Relaxed surfaces of InAsTeCs2 (Pmna)

Miller indices refer to the conventional cell with roughly a = 7.2 Å, b = 7.8 Å, c = 15.6 Å. A slab's termination, or an adsorbate's site, needn't be the most stable one. Unless it was free, the lattice is the bulk crystal's, which may come from another functional.

A (010) slab (8 As, 16 Cs, 8 In and 8 Te atoms), relaxed in r2SCAN+rVV10:
40
Lattice="7.2212 0 0 0 15.2438 0 0 0 29.0232" pbc="T T F"
Cs 0 1.417 8.18
Cs 3.611 6.204 8.18
Cs 0 8.888 8.698
Cs 3.611 13.977 8.698
As 3.611 2.393 9.102
As 0 5.229 9.102
Te 3.611 9.976 9.176
Te 0 12.89 9.176
In 1.805 3.811 10.342
In 5.416 3.811 10.342
In 1.805 11.433 10.963
In 5.416 11.433 10.963
Te 0 2.253 12.079
Te 3.611 5.369 12.079
As 0 9.981 12.228
As 3.611 12.885 12.228
Cs 3.611 1.484 12.873
Cs 0 6.138 12.873
Cs 3.611 9.171 13.147
Cs 0 13.695 13.147
Cs 0 1.549 15.876
Cs 3.611 6.073 15.876
Cs 0 9.105 16.15
Cs 3.611 13.76 16.15
As 3.611 2.359 16.795
As 0 5.263 16.795
Te 3.611 9.875 16.944
Te 0 12.991 16.944
In 1.805 3.811 18.06
In 5.416 3.811 18.06
In 1.805 11.433 18.681
In 5.416 11.433 18.681
Te 0 2.354 19.847
Te 3.611 5.268 19.847
As 0 10.015 19.922
As 3.611 12.851 19.922
Cs 3.611 1.267 20.325
Cs 0 6.355 20.325
Cs 3.611 9.039 20.843
Cs 0 13.826 20.843

A (001) slab (4 As, 8 Cs, 4 In and 4 Te atoms), relaxed in r2SCAN+rVV10:
20
Lattice="7.2212 0 0 0 7.6841 0 0 0 28.7554" pbc="T T F"
Cs 3.611 5.167 8.206
Cs 0 2.422 8.441
Te 3.611 1.415 9.005
As 0 6.211 9.045
In 1.809 7.365 10.538
In 5.412 7.365 10.538
As 3.611 6.105 11.98
Te 0 1.413 12.127
Cs 0 5.213 12.836
Cs 3.611 2.129 12.953
Cs 3.611 5.555 15.803
Cs 0 2.471 15.919
Te 0 6.271 16.628
As 3.611 1.579 16.776
In 1.809 0.319 18.217
In 5.412 0.319 18.217
As 0 1.473 19.711
Te 3.611 6.269 19.75
Cs 0 5.262 20.314
Cs 3.611 2.517 20.55

A (102) slab (12 As, 24 Cs, 12 In and 12 Te atoms), relaxed in r2SCAN+rVV10 with the first 20 atoms held:
60
Lattice="7.6841 0 0 0 20.9989 0 0 0 30.1335" pbc="T T F"
Cs 2.162 1.608 13.432
As 6.144 6.876 13.45
Cs 2.48 12.178 13.499
Te 6.255 17.423 13.495
In 7.369 4.575 13.756
In 0.315 15.074 13.756
Te 6.255 12.725 14.018
Cs 2.48 17.97 14.013
As 6.144 2.273 14.062
Cs 2.162 7.542 14.08
Te 1.429 4.44 16.116
Cs 5.523 9.624 16.053
As 1.54 14.893 16.071
Cs 5.205 20.194 16.12
In 7.369 2.091 16.377
In 0.315 12.591 16.377
Cs 5.205 4.987 16.634
Te 1.429 20.741 16.639
As 1.54 10.289 16.683
Cs 5.523 15.558 16.701
Cs 3.123 18.195 8.066
Te 5.291 0.746 8.248
Cs 2.527 7.426 8.303
Te 6.749 17.154 8.342
In 6.079 9.333 8.357
As 5.259 11.596 8.428
Cs 1.349 2.125 8.605
As 6.387 6.855 8.686
Cs 1.33 12.369 8.695
In 7.091 19.832 8.892
Cs 5.353 14.443 10.744
As 1.186 19.939 10.732
Cs 5.151 4.154 10.81
In 0.355 17.412 11.01
In 7.418 7.148 11.112
Te 1.353 9.488 11.096
Te 1.411 4.692 11.357
As 1.6 15.21 11.475
Cs 5.181 9.885 11.816
Cs 5.303 20.617 11.932
Cs 2.381 17.547 18.202
Cs 2.503 7.28 18.318
As 6.084 1.955 18.659
Te 6.273 12.473 18.777
Te 6.331 7.678 19.037
In 0.266 10.017 19.022
In 7.329 20.752 19.123
Cs 2.533 13.011 19.323
Cs 2.331 2.722 19.39
As 6.498 18.225 19.401
In 0.593 18.332 21.242
Cs 6.355 4.796 21.439
As 1.297 10.31 21.447
Cs 6.336 15.04 21.529
As 2.425 5.57 21.706
Te 0.936 0.011 21.792
In 1.605 7.833 21.777
Cs 5.157 9.739 21.831
Te 2.393 16.419 21.886
Cs 4.561 19.969 22.067

A (103) slab (12 As, 24 Cs, 12 In and 12 Te atoms), relaxed in r2SCAN+rVV10 with the first 20 atoms held:
60
Lattice="7.6841 0 0 0 26.4893 0 0 0 28.4988" pbc="T T F"
Cs 5.205 8.22 12.346
Cs 2.48 21.465 12.346
Te 1.429 8.654 12.962
Te 6.255 21.899 12.962
In 7.369 11.008 13.171
In 0.315 24.253 13.171
Te 6.255 0.118 13.379
Te 1.429 13.363 13.379
Cs 2.48 0.552 13.996
Cs 5.205 13.796 13.996
Cs 2.162 5.212 14.344
Cs 5.523 18.456 14.344
As 6.144 5.739 15.093
As 1.54 18.983 15.093
In 7.369 8.056 15.248
In 0.315 21.3 15.248
As 6.144 10.373 15.404
As 1.54 23.617 15.404
Cs 2.162 10.9 16.153
Cs 5.523 24.144 16.153
Cs 2.399 0.792 8.145
Cs 5.285 14.036 8.145
Te 6.156 1.089 8.614
Te 1.528 14.334 8.614
Te 5.733 5.874 9.133
Te 1.951 19.118 9.133
In 7.127 3.576 9.352
In 0.557 16.82 9.352
Cs 1.823 6.464 9.774
Cs 5.861 19.709 9.774
Cs 2.529 11.191 10.444
Cs 5.155 24.435 10.444
As 6.259 11.613 10.863
As 1.425 24.857 10.863
In 0.191 0.643 11.03
As 1.333 3.051 10.994
In 7.494 13.888 11.03
As 6.351 16.296 10.994
Cs 5.248 3.582 12.351
Cs 2.436 16.827 12.351
Cs 5.195 2.416 16.191
Cs 2.489 15.661 16.191
Te 1.406 2.723 16.856
Te 6.278 15.967 16.856
In 7.416 4.986 17.322
In 0.268 18.231 17.322
Te 1.338 7.425 17.556
Te 6.346 20.67 17.556
Cs 5.066 7.846 18.174
Cs 2.618 21.09 18.174
Cs 6.28 12.717 18.699
Cs 1.404 25.962 18.699
As 2.366 13.222 19.047
As 5.318 26.467 19.047
In 5.957 2.224 19.631
In 1.727 15.468 19.631
As 6.241 4.72 19.69
As 1.443 17.965 19.69
Cs 2.378 4.403 20.073
Cs 5.306 17.647 20.073

A (021) slab (12 As, 24 Cs, 12 In and 12 Te atoms), relaxed in r2SCAN+rVV10:
60
Lattice="7.2212 0 0 0 31.441 0 0 0 31.0475" pbc="T T F"
Cs 3.611 31.384 8.26
Te 0 30.641 9.077
Cs 0 26.597 9.572
Te 3.611 27.755 9.74
Cs 3.611 23.87 9.773
Cs 0 19.293 10.904
As 0 23.178 10.924
In 1.802 29.615 11.129
In 5.419 29.615 11.129
As 3.611 20.426 11.613
Cs 3.611 16.78 11.972
As 3.611 31.34 11.96
In 1.811 22.106 12.472
In 5.41 22.106 12.472
Cs 0 0.87 12.736
Te 0 15.85 12.685
As 0 28.53 12.73
Cs 0 11.855 13.175
Te 3.611 12.979 13.425
Cs 3.611 9.105 13.521
Te 3.611 24.037 13.776
Cs 3.611 27.99 13.809
Cs 0 25.005 14.317
Te 0 21.021 14.529
Cs 0 4.702 14.712
As 0 8.49 14.691
In 1.814 14.856 14.774
In 5.407 14.856 14.774
As 3.611 5.732 15.389
Cs 3.611 1.85 15.497
Cs 3.611 20.443 15.551
As 3.611 16.561 15.659
In 1.814 7.437 16.274
In 5.407 7.437 16.274
Cs 0 17.591 16.336
As 0 13.803 16.356
Te 0 1.273 16.519
Cs 0 28.729 16.73
Cs 3.611 25.744 17.238
Te 3.611 29.698 17.272
Cs 3.611 13.189 17.526
Te 3.611 9.315 17.623
Cs 0 10.438 17.873
Cs 0 21.423 18.312
As 0 25.204 18.318
Te 0 6.443 18.362
In 1.811 0.187 18.575
In 5.41 0.187 18.575
Cs 3.611 5.514 19.075
As 3.611 22.394 19.087
As 3.611 1.867 19.435
In 1.802 24.119 19.919
In 5.419 24.119 19.919
Cs 0 3.001 20.144
As 0 30.557 20.124
Te 3.611 25.98 21.307
Cs 3.611 29.864 21.275
Cs 0 27.138 21.476
Te 0 23.093 21.971
Cs 3.611 22.351 22.787

A (310) slab (20 As, 40 Cs, 20 In and 20 Te atoms), relaxed in r2SCAN+rVV10 with the first 36 atoms held:
100
Lattice="15.2438 0 0 0 24.1568 0 0 0 28.1592" pbc="T T F"
Te 5.336 11.934 11.93
As 12.893 12.041 11.896
Cs 1.532 23.949 11.95
In 11.433 2.999 12.837
As 2.35 9.101 12.817
Te 9.907 9.207 12.784
Cs 13.712 21.349 12.764
Cs 6.188 21.045 12.859
In 3.811 2.397 13.025
Cs 13.81 8.508 13.003
As 9.972 20.453 13.045
Cs 6.09 8.205 13.098
Te 2.285 20.346 13.078
Cs 9.154 5.604 13.913
Te 12.958 17.619 13.933
Cs 1.434 5.301 14.008
In 11.433 11.411 13.985
As 5.272 17.513 13.966
Te 5.336 4.602 14.227
As 12.893 4.708 14.193
In 3.811 10.809 14.174
Cs 1.532 16.617 14.247
Cs 9.056 16.92 14.152
As 2.35 1.768 15.114
Te 9.907 1.874 15.081
Cs 13.712 14.016 15.061
In 11.433 19.823 15.134
Cs 6.188 13.713 15.156
Cs 13.81 1.175 15.3
As 9.972 13.12 15.342
In 3.811 19.221 15.322
Cs 6.09 0.872 15.395
Te 2.285 13.014 15.375
Te 12.958 10.286 16.23
Cs 9.154 22.428 16.21
As 5.272 10.18 16.263
Cs 13.427 23.015 8.216
Te 9.634 23.859 8.185
Cs 5.736 22.832 8.26
As 2.168 23.741 8.268
In 3.379 17.044 8.364
Cs 9.247 19.858 8.888
Te 12.769 8.161 9.124
Cs 1.767 7.086 9.154
Cs 9.036 7.345 9.342
Cs 1.405 20.207 9.339
As 5.254 7.941 9.409
In 3.433 1.281 9.585
Te 5.26 19.258 9.6
In 10.591 1.718 9.667
As 12.911 19.73 9.767
Cs 13.708 16.125 10.232
Cs 6.068 4.289 10.449
Cs 13.66 4.561 10.443
Te 9.905 16.523 10.553
In 11.826 10.078 10.741
Cs 6.179 15.657 10.725
As 2.255 16.393 10.677
Te 2.245 3.611 10.756
As 9.925 3.854 10.801
In 4.012 9.555 10.833
As 5.225 0.793 11.45
Te 12.783 0.844 11.414
Cs 1.511 12.712 11.52
Cs 9.181 12.987 11.59
In 11.392 18.702 11.624
In 3.8 18.151 11.836
Cs 8.931 23.904 12.123
Cs 1.309 22.474 16.036
In 11.422 4.07 16.323
In 3.77 3.518 16.535
Cs 1.559 9.233 16.569
Cs 9.132 9.509 16.639
Te 5.161 21.377 16.745
As 12.847 21.428 16.709
In 11.634 12.665 17.326
Cs 13.801 6.564 17.434
In 4.204 12.143 17.418
As 2.303 18.367 17.358
Te 9.867 18.61 17.403
As 9.876 5.828 17.483
Te 2.283 5.698 17.606
Cs 6.038 17.66 17.716
Cs 13.69 17.932 17.711
Cs 6.086 6.096 17.927
As 5.289 2.49 18.392
In 2.969 20.503 18.493
Te 12.882 2.963 18.559
In 11.055 20.939 18.575
As 12.876 14.28 18.75
Cs 9.027 2.013 18.821
Cs 1.414 14.875 18.817
Te 5.147 14.06 19.036
Cs 9.389 15.134 19.006
Cs 1.625 2.363 19.271
In 11.001 5.177 19.796
As 9.79 22.636 19.891
Cs 5.805 23.363 19.943
Cs 13.358 23.545 19.899
Te 2.012 22.519 19.974

A (120) slab (16 As, 32 Cs, 16 In and 16 Te atoms), relaxed in r2SCAN+rVV10 with the first 38 atoms held:
80
Lattice="15.2438 0 0 0 16.3593 0 0 0 30.9335" pbc="T T F"
As 12.893 6.677 12.411
Te 5.336 6.624 12.509
In 11.433 4.508 12.644
Cs 6.09 14.773 12.568
In 3.811 4.211 13.201
Te 12.958 2.095 13.336
Cs 13.712 10.305 13.278
As 5.272 2.042 13.435
Cs 6.188 10.156 13.559
Cs 9.056 1.751 13.983
As 9.972 9.864 14.107
Te 2.285 9.812 14.205
Cs 1.532 1.601 14.264
In 11.433 7.695 14.34
In 3.811 7.399 14.897
Te 9.907 5.282 15.032
Cs 9.154 13.493 14.974
As 2.35 5.23 15.131
Cs 1.434 13.344 15.254
Cs 13.81 4.938 15.679
As 12.893 13.052 15.803
Te 5.336 13 15.901
Cs 6.09 4.789 15.96
In 11.433 10.883 16.036
In 3.811 10.586 16.593
Cs 13.712 0.321 16.67
Te 12.958 8.47 16.728
As 5.272 8.417 16.827
Cs 6.188 0.172 16.95
Cs 9.056 8.126 17.375
As 9.972 16.239 17.499
Te 2.285 16.187 17.597
Cs 1.532 7.976 17.656
In 11.433 14.07 17.732
In 3.811 13.774 18.289
Cs 9.154 3.509 18.366
Te 9.907 11.657 18.424
As 2.35 11.605 18.523
Cs 8.894 0.683 8.335
Cs 1.245 0.391 8.564
As 12.78 0.601 8.816
Te 5.159 0.42 8.95
In 12.203 14.644 9.572
Cs 13.802 4.103 9.849
Te 13.168 12.165 9.855
In 4.227 14.179 9.85
As 5.552 12.099 10.13
Cs 6.25 3.776 10.252
Cs 9.28 11.675 10.446
As 9.954 3.52 10.731
Cs 2.035 11.467 10.726
Te 2.265 3.45 10.821
In 11.435 1.395 10.935
In 3.8 1.025 11.44
Te 10.077 15.199 11.531
Cs 9.019 7.082 11.605
As 2.399 15.142 11.588
Cs 1.29 6.874 12.015
Cs 13.936 14.884 12.687
Cs 1.308 3.398 18.247
Cs 13.954 11.408 18.918
As 12.845 3.14 19.346
Cs 6.224 11.2 19.328
Te 5.166 3.082 19.402
In 11.444 0.897 19.493
In 3.809 0.527 19.998
Te 12.979 14.831 20.113
Cs 13.209 6.815 20.207
As 5.29 14.762 20.203
Cs 5.964 6.607 20.488
Cs 8.993 14.505 20.682
As 9.692 6.183 20.804
In 11.017 4.103 21.083
Te 2.076 6.117 21.078
Cs 1.442 14.178 21.085
In 3.04 3.637 21.362
Te 10.085 1.502 21.983
As 2.464 1.321 22.117
Cs 13.999 1.532 22.37
Cs 6.349 1.239 22.599

A (120) slab (24 As, 48 Cs, 24 In and 24 Te atoms), relaxed in r2SCAN+rVV10 with the first 38 atoms held:
120
Lattice="15.2438 0 0 0 16.3593 0 0 0 37.7172" pbc="T T F"
As 12.893 13.052 15.803
Te 5.336 13 15.901
Cs 6.09 4.789 15.96
In 11.433 10.883 16.036
In 3.811 10.586 16.593
Cs 13.712 0.321 16.67
Te 12.958 8.47 16.728
As 5.272 8.417 16.827
Cs 6.188 0.172 16.95
Cs 9.056 8.126 17.375
As 9.972 16.239 17.499
Te 2.285 16.187 17.597
Cs 1.532 7.976 17.656
In 11.433 14.07 17.732
In 3.811 13.774 18.289
Cs 9.154 3.509 18.366
Te 9.907 11.657 18.424
As 2.35 11.605 18.523
Cs 1.434 3.359 18.646
Cs 13.81 11.313 19.071
As 12.893 3.068 19.195
Te 5.336 3.015 19.293
In 11.433 0.898 19.428
Cs 6.09 11.164 19.352
In 3.811 0.602 19.985
Cs 13.712 6.696 20.061
Te 12.958 14.845 20.12
As 5.272 14.792 20.219
Cs 6.188 6.547 20.342
Cs 9.056 14.501 20.767
As 9.972 6.255 20.891
Te 2.285 6.203 20.989
Cs 1.532 14.351 21.048
In 11.433 4.086 21.124
In 3.811 3.79 21.681
Te 9.907 1.673 21.816
Cs 9.154 9.884 21.757
As 2.35 1.621 21.914
Cs 8.128 15.038 8.398
Cs 1.094 0.165 8.74
As 12.621 0.644 8.66
Te 4.995 0.527 8.836
In 12.282 14.721 9.598
Cs 13.723 4.108 9.779
Te 13.468 12.322 9.874
Cs 6.301 3.769 10.141
In 4.507 14.351 10.116
As 6.163 12.505 10.291
In 11.267 1.428 10.761
Te 2.184 3.433 10.81
As 9.89 3.603 10.786
Cs 2.512 11.437 10.753
Cs 9.73 11.525 10.752
In 3.802 1.088 11.423
Te 10.207 15.166 11.635
Cs 8.886 6.99 11.687
As 2.587 15.115 11.767
Cs 1.151 6.835 12.095
Te 5.128 6.733 12.366
As 12.782 6.738 12.374
In 11.435 4.524 12.655
Cs 13.985 14.93 12.768
Cs 6.336 15.17 12.989
In 3.77 4.275 13.128
Te 13.011 2.119 13.183
Cs 13.748 10.307 13.179
As 5.287 2.145 13.36
Cs 6.189 10.229 13.458
Cs 9.185 1.735 14.009
As 9.944 9.877 14.127
Te 2.259 9.823 14.205
Cs 1.606 1.636 14.275
In 11.399 7.709 14.342
In 3.817 7.409 14.878
Cs 9.133 13.424 14.985
Te 9.9 5.285 15.08
As 2.371 5.224 15.17
Cs 1.483 13.323 15.265
Cs 13.768 4.914 15.684
Cs 1.476 9.759 22.033
Cs 13.761 1.349 22.452
As 12.873 9.449 22.547
Te 5.344 9.387 22.637
Cs 6.11 1.249 22.732
In 11.427 7.264 22.84
In 3.844 6.964 23.375
Cs 13.638 13.036 23.442
Te 12.984 4.849 23.512
As 5.3 4.796 23.591
Cs 6.059 12.938 23.708
Cs 9.055 4.443 24.26
As 9.957 12.527 24.357
Cs 1.495 4.365 24.538
Te 2.232 12.553 24.534
In 11.474 10.398 24.589
Cs 8.908 15.861 24.728
Cs 1.258 16.102 24.949
In 3.809 10.148 25.063
As 2.461 7.935 25.343
Te 10.115 7.94 25.352
Cs 14.093 7.837 25.622
Cs 6.358 7.682 26.03
As 12.656 15.917 25.951
Te 5.036 15.866 26.082
In 11.442 13.585 26.294
As 5.353 11.069 26.932
Te 13.06 11.239 26.907
Cs 5.514 3.147 26.965
Cs 12.732 3.236 26.964
In 3.977 13.244 26.956
As 9.081 2.168 27.427
In 10.737 0.321 27.601
Cs 8.943 10.903 27.576
Te 1.776 2.35 27.844
Cs 1.521 10.565 27.938
In 2.962 16.31 28.119
Te 10.249 14.146 28.881
Cs 14.15 14.507 28.978
As 2.623 14.029 29.057
Cs 7.116 15.994 29.319

A (113) slab (12 As, 24 Cs, 12 In and 12 Te atoms), relaxed in r2SCAN+rVV10 with the first 32 atoms held:
60
Lattice="10.5447 0 0 4.2909 21.9451 0 0 0 31.1563" pbc="T T F"
As 11.667 13.492 12.793
Te 4.558 9.095 12.887
Cs 9.392 3.175 13.297
Te 7.031 13.107 13.254
In 14.024 21.525 13.6
Cs 4.702 2.85 13.747
Cs 1.552 6.972 13.754
In 7.066 10.242 13.901
Cs 7.406 6.646 14.204
Te 14.059 18.66 14.247
Te 1.696 0.726 14.614
As 9.422 18.275 14.708
As 7.604 0.251 14.982
Cs 4.024 12.166 15.346
In 11.551 19.632 15.428
Cs 6.265 16.276 15.501
In 4.593 8.349 15.728
Cs 9.879 11.705 15.656
Cs 12.12 15.815 15.81
As 4.249 5.784 16.174
As 6.722 9.706 16.448
Te 10.158 5.309 16.542
Te 2.086 9.321 16.91
Cs 8.738 21.335 16.952
In 9.079 17.739 17.256
Cs 7.151 3.186 17.409
Cs 14.592 21.009 17.402
In 2.12 6.456 17.556
Cs 2.461 2.86 17.86
Te 9.113 14.874 17.902
Te 11.586 18.886 18.269
As 4.477 14.489 18.364
Cs 9.498 2.765 8.993
Cs 6.836 8.387 10.104
In 4.094 3.479 10.335
Te 4.157 0.647 10.409
Te 6.572 4.61 10.659
Cs 12.623 10.775 10.838
As 14.388 21.91 11.059
As 1.771 4.03 11.188
In 1.634 1.403 11.604
Cs 11.209 20.326 11.692
Cs 9.324 15.869 12.086
In 9.611 12.112 12.321
Cs 6.636 19.651 12.401
As 9.202 9.532 12.49
As 6.943 18.449 18.667
Cs 9.509 8.33 18.756
In 6.533 15.869 18.835
Cs 6.82 12.112 19.07
Cs 4.935 7.655 19.464
In 10.219 4.633 19.552
As 10.082 2.006 19.968
As 1.757 6.071 20.097
Cs 3.521 17.206 20.318
Te 5.282 1.426 20.497
Te 7.697 5.389 20.748
In 7.76 2.557 20.821
Cs 9.308 19.594 21.052
Cs 2.355 3.271 22.163

A (113) slab (20 As, 40 Cs, 20 In and 20 Te atoms), relaxed in r2SCAN+rVV10 with the first 32 atoms held:
100
Lattice="10.5447 0 0 4.2909 21.9451 0 0 0 38.4669" pbc="T T F"
As 6.722 9.706 16.448
Te 10.158 5.309 16.542
Te 2.086 9.321 16.91
Cs 8.738 21.335 16.952
In 9.079 17.739 17.256
Cs 7.151 3.186 17.409
Cs 14.592 21.009 17.402
In 2.12 6.456 17.556
Cs 2.461 2.86 17.86
Te 9.113 14.874 17.902
Te 11.586 18.886 18.269
As 4.477 14.489 18.364
As 6.95 18.411 18.638
Cs 9.624 8.381 19.001
In 6.606 15.847 19.083
Cs 11.865 12.491 19.156
Cs 4.934 7.92 19.311
In 10.193 4.563 19.383
Cs 7.175 12.029 19.466
As 9.849 1.999 19.829
As 1.777 5.921 20.103
Te 5.213 1.524 20.198
Te 7.685 5.536 20.565
Cs 3.793 17.55 20.607
In 4.133 13.954 20.911
Cs 9.647 17.224 21.058
Cs 6.497 21.346 21.065
In 7.72 2.671 21.211
Cs 12.352 21.02 21.515
Te 4.168 11.089 21.557
Te 6.641 15.101 21.924
As 10.076 10.704 22.019
Cs 9.468 2.737 9.068
Cs 6.872 8.176 10.129
Te 4.179 0.631 10.47
In 4.123 3.457 10.492
Te 6.615 4.52 10.87
As 14.409 21.86 11.083
As 1.763 4.017 11.191
Cs 4.034 12.328 11.162
In 1.632 1.399 11.598
Cs 11.234 20.342 11.677
Cs 9.59 15.526 12.297
Cs 6.694 19.667 12.433
In 10.387 11.376 12.515
As 9.168 9.196 12.614
Te 4.606 9.081 12.876
Te 7.059 13.056 13.194
As 11.893 13.152 13.223
Cs 9.427 3.175 13.419
Cs 1.572 7.017 13.579
In 14.051 21.503 13.636
In 7.065 10.29 13.841
Cs 4.791 2.733 13.965
Te 14.03 18.64 14.199
Cs 7.377 6.592 14.353
Te 1.715 0.788 14.573
As 9.422 18.278 14.708
As 7.609 0.249 14.987
Cs 6.201 16.149 15.416
In 11.564 19.616 15.389
Cs 4.12 12.17 15.528
In 4.583 8.358 15.729
Cs 9.63 11.668 15.984
Cs 12.262 15.783 15.951
As 4.243 5.779 16.17
As 12.556 14.631 22.297
Cs 4.536 4.628 22.516
Cs 7.169 8.742 22.483
In 12.216 12.053 22.738
Cs 2.134 8.24 22.938
In 5.235 0.794 23.078
Cs 10.597 4.261 23.05
As 9.19 20.161 23.48
As 7.376 2.132 23.759
Te 4.539 19.622 23.894
Cs 9.422 13.818 24.114
Te 2.769 1.77 24.268
Cs 12.008 17.677 24.502
In 9.734 10.12 24.626
In 7.039 20.852 24.831
Cs 4.682 13.393 24.888
Cs 7.371 17.235 25.048
As 4.906 7.258 25.244
Te 9.74 7.354 25.273
Te 12.192 11.329 25.591
As 7.63 11.214 25.852
Cs 10.105 0.743 26.034
In 6.411 9.034 25.952
Cs 7.209 4.884 26.17
Cs 5.564 0.068 26.79
In 4.622 19.011 26.869
Cs 2.22 8.083 27.305
As 4.491 16.393 27.276
As 6.68 20.495 27.384
Te 10.183 15.89 27.597
In 12.675 16.953 27.975
Te 12.619 19.779 27.996
Cs 9.926 12.234 28.338
Cs 7.331 17.673 29.399
